Relaxed structures from a DFT study of Br on S's site in free-standing monolayer 2H-MoS2

They can include metastable forms and reference structures, such as a clean host or a free molecule. Learned potentials proposed many of the starting structures, and made any amorphous part.

A slab (BrMo36S71, charge +2, net moment 1 μB), relaxed in r2SCAN+rVV10:
108
Lattice="19.0338 0 0 -9.5169 16.4837 0 0 0 19" pbc="T T F"
S 3.156 1.848 7.825
S 6.338 1.835 7.789
S 9.516 1.833 7.779
S 12.696 1.835 7.786
S 15.879 1.848 7.822
S -1.592 4.555 7.823
S 1.592 4.554 7.825
S 4.756 4.577 7.796
S 7.929 4.579 7.781
S 11.103 4.579 7.779
S 14.276 4.578 7.794
S -3.173 7.318 7.787
S 0 7.304 7.797
S 3.173 7.318 7.788
S 6.345 7.323 7.78
S 9.516 7.325 7.778
S 12.688 7.324 7.78
S -4.761 10.072 7.78
S -1.588 10.066 7.782
S 1.587 10.065 7.781
S 4.761 10.071 7.779
S 7.933 10.072 7.78
S 11.101 10.073 7.781
S -6.351 12.824 7.789
S -3.18 12.823 7.783
S -0.001 12.82 7.779
S 3.179 12.823 7.781
S 6.352 12.824 7.787
S 9.517 12.822 7.795
S -7.953 15.574 7.826
S -4.777 15.578 7.799
S -1.593 15.572 7.782
S 1.592 15.571 7.781
S 4.778 15.578 7.795
S 7.956 15.574 7.823
S 0 1.831 7.92
Mo 6.342 0.003 9.343
Mo 9.517 0.002 9.333
Mo 12.692 0.003 9.34
Mo 7.933 2.749 9.336
Mo 11.101 2.749 9.334
Mo 6.349 5.496 9.34
Mo 9.517 5.495 9.333
Mo 12.684 5.497 9.339
Mo -1.589 8.237 9.341
Mo 1.588 8.237 9.341
Mo 4.762 8.242 9.336
Mo 7.932 8.24 9.333
Mo 11.101 8.24 9.333
Mo 14.271 8.241 9.335
Mo -3.175 10.987 9.333
Mo 0 10.986 9.332
Mo 3.175 10.987 9.332
Mo 6.346 10.985 9.335
Mo 9.517 10.983 9.34
Mo 12.687 10.985 9.336
Mo -4.763 13.736 9.343
Mo -1.588 13.737 9.333
Mo 1.588 13.737 9.331
Mo 4.763 13.736 9.34
Mo 3.165 0.005 9.372
Mo 15.871 0.004 9.367
Mo 1.618 2.765 9.415
Mo 4.769 2.752 9.361
Mo 14.265 2.752 9.357
Mo 17.415 2.766 9.413
Mo 0 5.484 9.369
Mo 3.182 5.501 9.36
Mo 15.851 5.501 9.358
Mo 7.93 13.725 9.358
Mo 11.104 13.724 9.36
Mo 9.518 16.447 9.415
S 3.219 1.833 10.934
S 6.362 1.831 10.901
S 9.518 1.831 10.888
S 12.672 1.831 10.898
S 15.814 1.831 10.931
S -1.611 4.619 10.932
S 1.609 4.618 10.933
S 4.777 4.59 10.91
S 7.937 4.58 10.891
S 11.097 4.58 10.89
S 14.256 4.589 10.907
S -3.182 7.34 10.899
S 0 7.333 10.903
S 3.181 7.341 10.9
S 6.349 7.329 10.891
S 9.516 7.325 10.887
S 12.683 7.329 10.89
S -4.76 10.071 10.889
S -1.587 10.074 10.888
S 1.587 10.075 10.887
S 4.759 10.073 10.888
S 7.929 10.066 10.89
S 11.103 10.066 10.891
S -6.337 12.805 10.901
S -3.171 12.818 10.889
S 0.001 12.82 10.883
S 3.172 12.819 10.886
S 6.336 12.805 10.898
S 9.516 12.798 10.909
S -7.908 15.527 10.934
S 7.908 15.527 10.932
S -4.751 15.564 10.906
S -1.583 15.567 10.888
S 1.585 15.567 10.886
S 4.753 15.563 10.901
Br -0.001 1.832 11.222

A slab (BrMo36S71, charge +1), relaxed in r2SCAN+rVV10:
108
Lattice="19.0338 0 0 -9.5169 16.4837 0 0 0 19" pbc="T T F"
S 3.159 1.848 7.827
S 6.341 1.834 7.792
S 9.517 1.832 7.781
S 12.693 1.834 7.789
S 15.877 1.848 7.824
S -1.593 4.558 7.824
S 1.593 4.557 7.826
S 4.759 4.578 7.798
S 7.931 4.579 7.783
S 11.103 4.58 7.782
S 14.275 4.579 7.796
S -3.173 7.321 7.79
S 0 7.308 7.799
S 3.173 7.32 7.791
S 6.346 7.324 7.783
S 9.517 7.325 7.78
S 12.688 7.325 7.782
S -4.76 10.072 7.782
S -1.587 10.068 7.784
S 1.587 10.068 7.783
S 4.76 10.072 7.781
S 7.933 10.072 7.782
S 11.102 10.072 7.783
S -6.349 12.822 7.791
S -3.177 12.823 7.785
S 0 12.82 7.781
S 3.177 12.822 7.783
S 6.35 12.822 7.79
S 9.517 12.82 7.797
S -7.951 15.572 7.827
S -4.774 15.577 7.801
S -1.591 15.57 7.784
S 1.591 15.57 7.783
S 4.775 15.576 7.798
S 7.955 15.572 7.825
S 0 1.831 7.92
Mo 6.345 0.002 9.347
Mo 9.517 0.001 9.338
Mo 12.691 0.002 9.344
Mo 7.934 2.749 9.341
Mo 11.1 2.749 9.339
Mo 6.35 5.497 9.345
Mo 9.517 5.495 9.338
Mo 12.684 5.497 9.343
Mo -1.588 8.24 9.345
Mo 1.588 8.24 9.346
Mo 4.763 8.243 9.34
Mo 7.932 8.24 9.338
Mo 11.102 8.24 9.338
Mo 14.272 8.243 9.34
Mo -3.173 10.988 9.338
Mo 0 10.987 9.337
Mo 3.174 10.988 9.337
Mo 6.346 10.985 9.34
Mo 9.517 10.982 9.344
Mo 12.689 10.985 9.341
Mo -4.761 13.735 9.347
Mo -1.587 13.736 9.338
Mo 1.588 13.736 9.337
Mo 4.762 13.735 9.344
Mo 3.167 0.004 9.374
Mo 15.869 0.003 9.37
Mo 1.619 2.766 9.415
Mo 4.771 2.752 9.364
Mo 14.264 2.752 9.36
Mo 17.414 2.767 9.414
Mo 0 5.487 9.371
Mo 3.182 5.502 9.363
Mo 15.851 5.503 9.361
Mo 7.93 13.724 9.362
Mo 11.105 13.723 9.363
Mo 9.518 16.446 9.415
S 3.22 1.833 10.936
S 6.364 1.831 10.907
S 9.518 1.831 10.896
S 12.671 1.83 10.903
S 15.814 1.831 10.933
S -1.611 4.62 10.934
S 1.609 4.619 10.935
S 4.778 4.59 10.914
S 7.937 4.58 10.898
S 11.097 4.58 10.897
S 14.256 4.589 10.911
S -3.182 7.342 10.905
S 0 7.335 10.909
S 3.181 7.343 10.905
S 6.35 7.33 10.898
S 9.517 7.325 10.895
S 12.684 7.329 10.897
S -4.758 10.072 10.896
S -1.586 10.076 10.896
S 1.587 10.076 10.896
S 4.759 10.073 10.895
S 7.93 10.066 10.897
S 11.104 10.066 10.898
S -6.335 12.804 10.906
S -3.169 12.818 10.897
S 0.001 12.82 10.893
S 3.171 12.819 10.895
S 6.335 12.805 10.904
S 9.517 12.798 10.913
S -7.907 15.526 10.936
S 7.908 15.527 10.934
S -4.749 15.563 10.911
S -1.582 15.566 10.897
S 1.585 15.566 10.895
S 4.751 15.563 10.907
Br 0 1.832 11.22

A slab (BrMo36S71, net moment 1 μB), relaxed in r2SCAN+rVV10:
108
Lattice="19.0338 0 0 -9.5169 16.4837 0 0 0 19" pbc="T T F"
S 3.193 1.817 7.714
S 6.354 1.825 7.714
S 9.523 1.829 7.717
S 12.696 1.831 7.734
S 1.584 4.602 7.714
S 4.761 4.58 7.712
S 7.936 4.578 7.712
S 11.108 4.578 7.723
S 14.28 4.575 7.746
S -3.171 7.318 7.74
S -0.007 7.317 7.737
S 3.172 7.336 7.713
S 6.347 7.33 7.712
S 9.52 7.327 7.718
S 12.692 7.324 7.728
S -4.759 10.073 7.73
S -1.588 10.07 7.729
S 1.584 10.074 7.721
S 4.759 10.079 7.717
S 7.933 10.077 7.723
S 11.103 10.076 7.728
S -6.351 12.825 7.74
S -3.175 12.82 7.729
S 0.001 12.82 7.723
S 3.177 12.825 7.724
S 6.349 12.826 7.734
S 9.517 12.826 7.746
S -4.769 15.566 7.737
S -1.586 15.565 7.721
S 1.593 15.568 7.724
S 4.774 15.577 7.746
S 15.881 1.844 7.78
S -1.594 4.552 7.779
S -7.958 15.575 7.779
S 7.952 15.578 7.78
S -0.007 1.827 7.86
Mo 1.656 2.785 9.244
Mo 6.349 -0.001 9.279
Mo 9.519 -0.001 9.276
Mo 12.688 -0.001 9.29
Mo 15.862 0 9.326
Mo 4.775 2.744 9.269
Mo 7.936 2.747 9.27
Mo 11.1 2.747 9.28
Mo 14.262 2.748 9.309
Mo -0.002 5.496 9.307
Mo 3.178 5.509 9.269
Mo 6.349 5.497 9.265
Mo 9.517 5.494 9.272
Mo 12.685 5.495 9.288
Mo 15.853 5.498 9.312
Mo -4.76 8.243 9.287
Mo -1.585 8.245 9.291
Mo 1.588 8.245 9.279
Mo 4.761 8.246 9.269
Mo 7.931 8.241 9.272
Mo 11.102 8.241 9.279
Mo -6.345 10.986 9.287
Mo -3.171 10.989 9.285
Mo 0.001 10.99 9.28
Mo 3.173 10.99 9.276
Mo 6.343 10.986 9.28
Mo 9.516 10.984 9.288
Mo -4.755 13.735 9.291
Mo -1.585 13.736 9.28
Mo 1.587 13.736 9.279
Mo 4.758 13.735 9.29
Mo 7.925 13.724 9.309
Mo 11.103 13.727 9.312
Mo -6.344 16.481 9.306
Mo 17.412 2.756 9.378
Mo 9.508 16.449 9.378
S 3.196 1.847 10.838
S 6.355 1.834 10.83
S 9.513 1.831 10.831
S 12.667 1.828 10.849
S 1.612 4.589 10.837
S 4.767 4.583 10.819
S 7.93 4.58 10.824
S 11.093 4.579 10.835
S 0.006 7.337 10.846
S 3.18 7.333 10.83
S 6.345 7.324 10.824
S 9.513 7.323 10.83
S 12.683 7.329 10.84
S -4.757 10.073 10.841
S -1.583 10.079 10.841
S 1.589 10.075 10.834
S 4.756 10.069 10.831
S 7.926 10.064 10.835
S 11.103 10.066 10.84
S -3.165 12.82 10.841
S 0.001 12.821 10.835
S 3.167 12.816 10.837
S 6.331 12.802 10.849
S -4.745 15.567 10.846
S -1.583 15.568 10.834
S 1.58 15.565 10.837
S 15.804 1.828 10.889
S -1.6 4.621 10.881
S 14.256 4.587 10.86
S -3.177 7.342 10.851
S -6.333 12.808 10.851
S 9.514 12.799 10.86
S -7.9 15.535 10.881
S 7.9 15.52 10.889
S 4.743 15.558 10.857
Br -0.1 1.773 11.289

A slab (BrMo36S71, net moment 1 μB), relaxed in r2SCAN+rVV10:
108
Lattice="19.0338 0 0 -9.5169 16.4837 0 0 0 19" pbc="T T F"
S 6.337 1.832 7.733
S 9.511 1.829 7.716
S 12.68 1.826 7.712
S 15.841 1.817 7.713
S -1.585 4.604 7.713
S 4.753 4.576 7.745
S 7.925 4.579 7.721
S 11.098 4.579 7.71
S 14.272 4.58 7.711
S -3.173 7.337 7.713
S 0.006 7.317 7.736
S 3.171 7.318 7.739
S 6.342 7.325 7.727
S 9.513 7.328 7.716
S 12.686 7.33 7.71
S -4.76 10.079 7.716
S -1.585 10.075 7.72
S 1.588 10.071 7.727
S 4.759 10.073 7.729
S 7.93 10.076 7.727
S 11.1 10.078 7.722
S -6.349 12.827 7.733
S -3.177 12.826 7.723
S -0.001 12.821 7.722
S 3.175 12.82 7.727
S 6.351 12.826 7.739
S 9.517 12.826 7.745
S -4.775 15.577 7.745
S -1.593 15.569 7.723
S 1.586 15.565 7.72
S 4.769 15.567 7.736
S 3.152 1.845 7.78
S 1.593 4.551 7.779
S -7.952 15.578 7.78
S 7.958 15.575 7.779
S 0.007 1.827 7.861
Mo 17.379 2.788 9.243
Mo 3.172 0 9.325
Mo 6.346 0 9.289
Mo 9.515 -0.001 9.275
Mo 12.685 0 9.278
Mo 4.772 2.748 9.308
Mo 7.933 2.747 9.278
Mo 11.098 2.747 9.268
Mo 14.259 2.745 9.268
Mo -3.178 5.51 9.268
Mo 0.001 5.496 9.306
Mo 3.18 5.499 9.311
Mo 6.348 5.496 9.287
Mo 9.516 5.495 9.271
Mo 12.684 5.497 9.264
Mo -4.761 8.246 9.269
Mo -1.588 8.245 9.278
Mo 1.585 8.246 9.289
Mo 4.76 8.243 9.286
Mo 7.931 8.241 9.278
Mo 11.102 8.242 9.271
Mo -6.344 10.986 9.279
Mo -3.173 10.991 9.275
Mo -0.001 10.99 9.278
Mo 3.171 10.99 9.283
Mo 6.344 10.987 9.286
Mo 9.518 10.985 9.287
Mo -7.925 13.724 9.308
Mo -4.758 13.735 9.289
Mo -1.587 13.737 9.278
Mo 1.585 13.736 9.278
Mo 4.755 13.735 9.29
Mo 7.931 13.727 9.311
Mo 6.344 16.481 9.306
Mo 1.62 2.756 9.378
Mo 9.526 16.449 9.378
S 6.367 1.829 10.848
S 9.521 1.831 10.83
S 12.678 1.835 10.829
S 15.839 1.848 10.837
S -1.612 4.59 10.837
S 7.94 4.579 10.834
S 11.104 4.58 10.823
S 14.266 4.584 10.818
S -3.181 7.334 10.829
S -0.007 7.338 10.845
S 3.177 7.342 10.85
S 6.35 7.329 10.839
S 9.52 7.324 10.829
S 12.688 7.324 10.823
S -4.757 10.07 10.83
S -1.589 10.076 10.832
S 1.583 10.08 10.84
S 4.757 10.074 10.84
S 7.931 10.066 10.839
S 11.107 10.064 10.834
S -6.331 12.802 10.848
S -3.167 12.817 10.836
S -0.002 12.821 10.834
S 3.165 12.82 10.84
S -1.58 15.565 10.836
S 1.583 15.569 10.832
S 4.745 15.568 10.845
S 3.229 1.828 10.888
S 1.599 4.622 10.881
S 4.778 4.587 10.859
S 6.333 12.808 10.85
S 9.519 12.799 10.859
S -7.899 15.52 10.889
S 7.9 15.535 10.881
S -4.743 15.559 10.856
Br 0.1 1.773 11.29

A slab (BrMo36S71, net moment 1 μB), relaxed in HSE06:
108
Lattice="18.902 0 0 -9.451 16.3696 0 0 0 19" pbc="T T F"
S 3.174 1.798 7.714
S 6.311 1.811 7.716
S 9.458 1.816 7.721
S 12.61 1.819 7.739
S 4.727 4.548 7.714
S 7.881 4.546 7.715
S 11.032 4.547 7.728
S 1.568 4.577 7.715
S -3.15 7.268 7.747
S -0.009 7.269 7.743
S 3.149 7.288 7.716
S 6.303 7.28 7.715
S 9.454 7.277 7.722
S 12.604 7.274 7.734
S -4.726 10.003 7.737
S -1.578 10.001 7.735
S 1.572 10.006 7.726
S 4.726 10.011 7.721
S 7.879 10.008 7.728
S 11.026 10.006 7.734
S -6.307 12.736 7.747
S -3.153 12.731 7.735
S 0 12.732 7.728
S 3.155 12.737 7.729
S 6.305 12.739 7.74
S -4.735 15.455 7.743
S -1.574 15.456 7.726
S 1.583 15.461 7.729
S 15.775 1.833 7.789
S -1.584 4.519 7.788
S 14.181 4.545 7.752
S 9.451 12.737 7.752
S -7.905 15.466 7.789
S 4.743 15.47 7.751
S 7.9 15.473 7.79
S -0.008 1.814 7.858
Mo 1.644 2.766 9.232
Mo 6.305 -0.001 9.275
Mo 9.453 -0.001 9.272
Mo 12.6 0 9.287
Mo 15.752 0 9.325
Mo 4.742 2.724 9.262
Mo 7.881 2.727 9.264
Mo 11.023 2.728 9.276
Mo 14.163 2.73 9.307
Mo -0.007 5.462 9.305
Mo 3.155 5.473 9.262
Mo 6.304 5.458 9.259
Mo 9.45 5.456 9.268
Mo 12.597 5.458 9.286
Mo 15.742 5.462 9.311
Mo -1.576 8.189 9.289
Mo 1.577 8.189 9.275
Mo 4.727 8.189 9.265
Mo 7.875 8.184 9.268
Mo 11.025 8.184 9.277
Mo 14.174 8.186 9.286
Mo -3.15 10.913 9.283
Mo 0 10.914 9.277
Mo 3.15 10.915 9.272
Mo 6.299 10.911 9.276
Mo 9.45 10.908 9.286
Mo 12.601 10.91 9.286
Mo -4.722 13.638 9.289
Mo -1.574 13.641 9.277
Mo 1.576 13.642 9.276
Mo 4.725 13.64 9.287
Mo 7.871 13.629 9.307
Mo 11.026 13.631 9.311
Mo -6.299 16.361 9.305
Mo 17.297 2.738 9.379
Mo 9.445 16.339 9.38
S 3.172 1.835 10.823
S 6.31 1.822 10.816
S 9.446 1.818 10.819
S 12.578 1.816 10.837
S 7.873 4.547 10.811
S 11.015 4.547 10.824
S 1.601 4.557 10.822
S 4.732 4.551 10.802
S -3.156 7.292 10.842
S 0.006 7.29 10.837
S 3.158 7.281 10.816
S 6.3 7.272 10.811
S 9.446 7.272 10.818
S 12.594 7.278 10.83
S -4.725 10.004 10.832
S -1.572 10.01 10.832
S 1.578 10.006 10.822
S 4.723 9.999 10.819
S 7.87 9.993 10.824
S 11.025 9.996 10.83
S -6.289 12.718 10.842
S -3.143 12.731 10.832
S 0.002 12.733 10.824
S 3.145 12.728 10.826
S 6.287 12.713 10.837
S -4.709 15.458 10.836
S -1.571 15.461 10.822
S 1.569 15.458 10.826
S 4.709 15.45 10.847
S 15.694 1.816 10.878
S -1.588 4.593 10.873
S 14.156 4.555 10.85
S 9.448 12.71 10.85
S -7.841 15.426 10.872
S 7.845 15.411 10.878
Br -0.114 1.753 11.286

A slab (BrMo36S71, charge -1), relaxed in r2SCAN+rVV10:
108
Lattice="19.0338 0 0 -9.5169 16.4837 0 0 0 19" pbc="T T F"
S 3.212 1.814 7.576
S 6.363 1.824 7.611
S 9.526 1.828 7.63
S 1.588 4.614 7.581
S 4.769 4.585 7.604
S 7.943 4.58 7.621
S 11.115 4.578 7.644
S -0.008 7.316 7.639
S 3.175 7.343 7.612
S 6.352 7.336 7.622
S 9.525 7.331 7.637
S -1.59 10.068 7.644
S 1.583 10.077 7.63
S 4.76 10.082 7.632
S 7.936 10.085 7.645
S -3.177 12.818 7.643
S 0 12.819 7.636
S 3.176 12.826 7.641
S -4.767 15.563 7.637
S -1.582 15.561 7.629
S 1.594 15.567 7.641
S -0.033 1.815 7.742
S 12.699 1.828 7.654
S 15.899 1.841 7.727
S -1.59 4.52 7.708
S 14.288 4.571 7.67
S -3.167 7.303 7.665
S 12.696 7.324 7.652
S -4.76 10.073 7.652
S 11.104 10.082 7.653
S -6.362 12.838 7.665
S 6.347 12.831 7.655
S 9.516 12.837 7.671
S -7.983 15.596 7.708
S 4.776 15.577 7.669
S 7.961 15.596 7.73
Mo 1.646 2.77 9.058
Mo 3.181 0.024 9.192
Mo 6.349 -0.001 9.179
Mo 4.772 2.744 9.153
Mo 7.935 2.746 9.177
Mo 11.099 2.743 9.197
Mo 14.256 2.747 9.232
Mo 0.02 5.487 9.196
Mo 3.176 5.506 9.153
Mo 6.35 5.498 9.167
Mo 9.519 5.495 9.188
Mo 12.691 5.493 9.21
Mo 15.859 5.483 9.238
Mo -4.755 8.241 9.208
Mo -1.579 8.241 9.204
Mo 1.588 8.243 9.181
Mo 4.759 8.244 9.178
Mo 7.932 8.244 9.188
Mo 11.105 8.243 9.201
Mo -6.344 10.993 9.209
Mo -3.17 10.989 9.202
Mo 0 10.988 9.192
Mo 3.17 10.988 9.189
Mo 6.339 10.988 9.199
Mo 9.517 10.992 9.212
Mo -4.753 13.741 9.203
Mo -1.585 13.735 9.191
Mo 1.584 13.734 9.194
Mo 4.753 13.734 9.211
Mo 7.92 13.719 9.233
Mo 11.092 13.742 9.239
Mo 0 16.481 9.188
Mo 3.168 16.479 9.211
Mo -0.016 0.028 9.337
Mo 17.455 2.721 9.337
Mo 6.333 16.477 9.262
S 6.341 1.835 10.73
S 9.506 1.829 10.743
S 3.149 1.868 10.711
S 1.608 4.532 10.707
S 4.758 4.578 10.706
S 7.924 4.578 10.732
S 0.018 7.32 10.746
S 3.174 7.317 10.73
S 6.341 7.32 10.732
S 9.512 7.323 10.747
S 1.587 10.067 10.742
S 4.751 10.063 10.744
S -0.002 12.818 10.748
S -4.752 15.585 10.744
S -1.589 15.57 10.741
S 12.661 1.824 10.771
S 15.793 1.823 10.818
S -1.568 4.618 10.802
S 11.093 4.577 10.752
S 14.261 4.581 10.786
S -3.166 7.335 10.768
S 12.688 7.329 10.761
S -4.755 10.076 10.76
S -1.58 10.076 10.756
S 7.924 10.066 10.753
S 11.105 10.071 10.762
S -6.333 12.823 10.768
S -3.166 12.824 10.755
S 3.161 12.811 10.753
S 6.323 12.799 10.773
S 9.512 12.809 10.787
S 7.893 15.516 10.817
S -7.884 15.569 10.801
S 1.573 15.562 10.752
S 4.73 15.551 10.786
Br -0.254 1.692 11.424

A slab (BrMo36S71, charge -1, net moment 2 μB), relaxed in HSE06:
108
Lattice="18.902 0 0 -9.451 16.3696 0 0 0 19" pbc="T T F"
S 9.444 1.815 7.646
S 12.59 1.812 7.639
S 15.728 1.808 7.629
S 7.869 4.545 7.65
S 11.022 4.544 7.637
S 14.177 4.545 7.637
S -1.562 4.572 7.64
S -3.145 7.286 7.634
S 9.448 7.274 7.638
S 12.602 7.276 7.632
S -4.721 10.006 7.635
S -1.571 10.004 7.644
S 4.718 9.999 7.647
S 7.871 10.002 7.638
S 11.027 10.004 7.633
S -6.289 12.731 7.634
S -3.148 12.735 7.644
S -0.003 12.73 7.647
S 3.142 12.727 7.646
S 6.289 12.726 7.64
S 9.449 12.733 7.637
S 7.854 15.444 7.629
S -7.849 15.459 7.641
S 1.567 15.455 7.645
S 4.717 15.455 7.647
S 3.126 1.838 7.713
S 6.291 1.819 7.664
S 1.579 4.517 7.713
S 4.719 4.544 7.672
S 0.008 7.267 7.664
S 3.146 7.267 7.665
S 6.295 7.272 7.65
S 1.573 9.999 7.652
S -4.729 15.471 7.663
S -1.58 15.46 7.651
S 0.013 1.826 7.751
Mo 3.161 0.002 9.229
Mo 4.737 2.733 9.228
Mo 7.878 2.727 9.199
Mo 11.022 2.726 9.188
Mo 14.163 2.721 9.184
Mo 17.262 2.751 9.16
Mo -3.153 5.473 9.179
Mo 0.007 5.465 9.23
Mo 3.159 5.464 9.229
Mo 6.304 5.458 9.205
Mo 9.452 5.457 9.187
Mo 12.599 5.457 9.179
Mo -4.725 8.189 9.181
Mo -1.576 8.19 9.195
Mo 1.573 8.19 9.208
Mo 4.725 8.188 9.2
Mo 7.876 8.186 9.188
Mo 11.027 8.185 9.18
Mo -6.297 10.911 9.181
Mo -3.149 10.914 9.188
Mo -0.002 10.914 9.196
Mo 3.146 10.912 9.196
Mo 6.296 10.91 9.189
Mo 9.45 10.911 9.18
Mo -7.864 13.63 9.179
Mo -4.722 13.638 9.194
Mo -1.576 13.64 9.196
Mo 1.57 13.639 9.194
Mo 4.716 13.635 9.192
Mo 7.863 13.633 9.185
Mo 9.437 16.302 9.16
Mo -3.147 16.365 9.207
Mo -0.003 16.366 9.196
Mo 3.14 16.364 9.191
Mo 6.288 16.362 9.2
Mo 1.599 2.743 9.311
S 9.455 1.817 10.742
S 12.595 1.817 10.736
S 15.737 1.814 10.741
S 7.886 4.549 10.743
S 11.029 4.549 10.731
S 14.174 4.549 10.723
S -1.603 4.55 10.739
S -3.158 7.281 10.735
S 6.308 7.283 10.744
S 9.456 7.278 10.731
S 12.601 7.276 10.726
S -4.727 10.003 10.731
S -1.58 10.007 10.741
S 1.572 10.012 10.749
S 4.726 10.008 10.742
S 7.879 10.006 10.732
S 11.027 10.003 10.726
S -6.3 12.723 10.734
S -3.15 12.727 10.74
S -0.002 12.731 10.744
S 3.145 12.731 10.743
S 6.296 12.728 10.737
S 9.452 12.729 10.723
S -7.887 15.435 10.738
S 7.864 15.449 10.742
S -1.57 15.454 10.748
S 1.571 15.457 10.742
S 4.713 15.454 10.74
S 3.203 1.808 10.794
S 6.32 1.814 10.758
S 1.592 4.599 10.795
S 4.743 4.557 10.77
S -0.007 7.292 10.759
S 3.156 7.294 10.759
S -4.714 15.446 10.758
Br 0.144 1.901 11.371

A slab (BrMo36S71, charge -1), relaxed in HSE06:
108
Lattice="18.902 0 0 -9.451 16.3696 0 0 0 19" pbc="T T F"
S 3.198 1.791 7.583
S 6.322 1.81 7.622
S 9.462 1.815 7.644
S 7.89 4.548 7.633
S 1.572 4.597 7.587
S 4.737 4.554 7.613
S 3.152 7.297 7.622
S 6.308 7.287 7.634
S 1.571 10.01 7.645
S 4.728 10.014 7.645
S -1.57 15.453 7.643
S 12.612 1.816 7.671
S 15.787 1.828 7.744
S -1.581 4.488 7.727
S 11.039 4.547 7.659
S 14.189 4.54 7.688
S -3.146 7.254 7.682
S -0.01 7.27 7.653
S 9.46 7.281 7.652
S 12.609 7.274 7.669
S -4.727 10.003 7.669
S -1.58 9.999 7.661
S 7.882 10.016 7.659
S 11.028 10.012 7.669
S -6.318 12.747 7.681
S -3.155 12.728 7.66
S -0.001 12.73 7.651
S 3.154 12.738 7.656
S 6.303 12.743 7.671
S 9.451 12.748 7.688
S -7.93 15.486 7.726
S -4.732 15.452 7.651
S 1.583 15.459 7.656
S 4.741 15.469 7.685
S 7.902 15.487 7.745
S -0.037 1.799 7.758
Mo 1.64 2.759 9.047
Mo 3.162 0.017 9.197
Mo 6.307 -0.001 9.184
Mo 4.742 2.725 9.152
Mo 7.88 2.727 9.181
Mo 11.023 2.725 9.204
Mo 14.158 2.727 9.241
Mo 15.75 5.448 9.248
Mo 0.017 5.455 9.201
Mo 3.155 5.471 9.152
Mo 6.307 5.46 9.169
Mo 9.454 5.457 9.193
Mo 12.603 5.456 9.219
Mo -4.723 8.184 9.218
Mo -1.57 8.185 9.212
Mo 1.578 8.188 9.185
Mo 4.726 8.189 9.181
Mo 7.877 8.187 9.194
Mo 11.028 8.186 9.209
Mo -6.3 10.917 9.218
Mo -3.149 10.913 9.211
Mo 0 10.913 9.199
Mo 3.148 10.913 9.195
Mo 6.296 10.912 9.205
Mo 9.451 10.916 9.219
Mo -4.721 13.645 9.211
Mo -1.574 13.64 9.199
Mo 1.572 13.639 9.201
Mo 4.719 13.639 9.219
Mo 7.865 13.626 9.242
Mo 11.017 13.646 9.247
Mo 0 16.367 9.194
Mo 3.145 16.365 9.219
Mo 18.879 0.017 9.346
Mo 17.325 2.702 9.346
Mo 6.286 16.361 9.271
S 6.295 1.824 10.723
S 9.439 1.817 10.741
S 3.125 1.86 10.699
S 1.6 4.499 10.697
S 4.723 4.546 10.697
S 7.868 4.546 10.727
S 0.019 7.273 10.745
S 3.153 7.266 10.724
S 6.296 7.268 10.727
S 9.445 7.272 10.745
S 1.577 9.998 10.741
S 4.718 9.993 10.741
S -0.002 12.73 10.747
S -4.716 15.478 10.742
S -1.578 15.464 10.74
S 12.572 1.812 10.77
S 15.68 1.809 10.819
S 11.015 4.546 10.751
S -1.553 4.59 10.8
S 14.162 4.55 10.786
S -3.144 7.285 10.77
S 12.599 7.278 10.762
S -4.722 10.007 10.762
S -1.568 10.006 10.756
S 7.869 9.995 10.752
S 11.027 10.001 10.762
S -6.289 12.734 10.769
S -3.144 12.736 10.755
S 3.138 12.722 10.752
S 6.28 12.71 10.771
S 9.447 12.719 10.786
S 4.694 15.442 10.786
S 7.832 15.405 10.819
S -7.826 15.461 10.799
S 1.561 15.454 10.752
Br -0.263 1.671 11.417
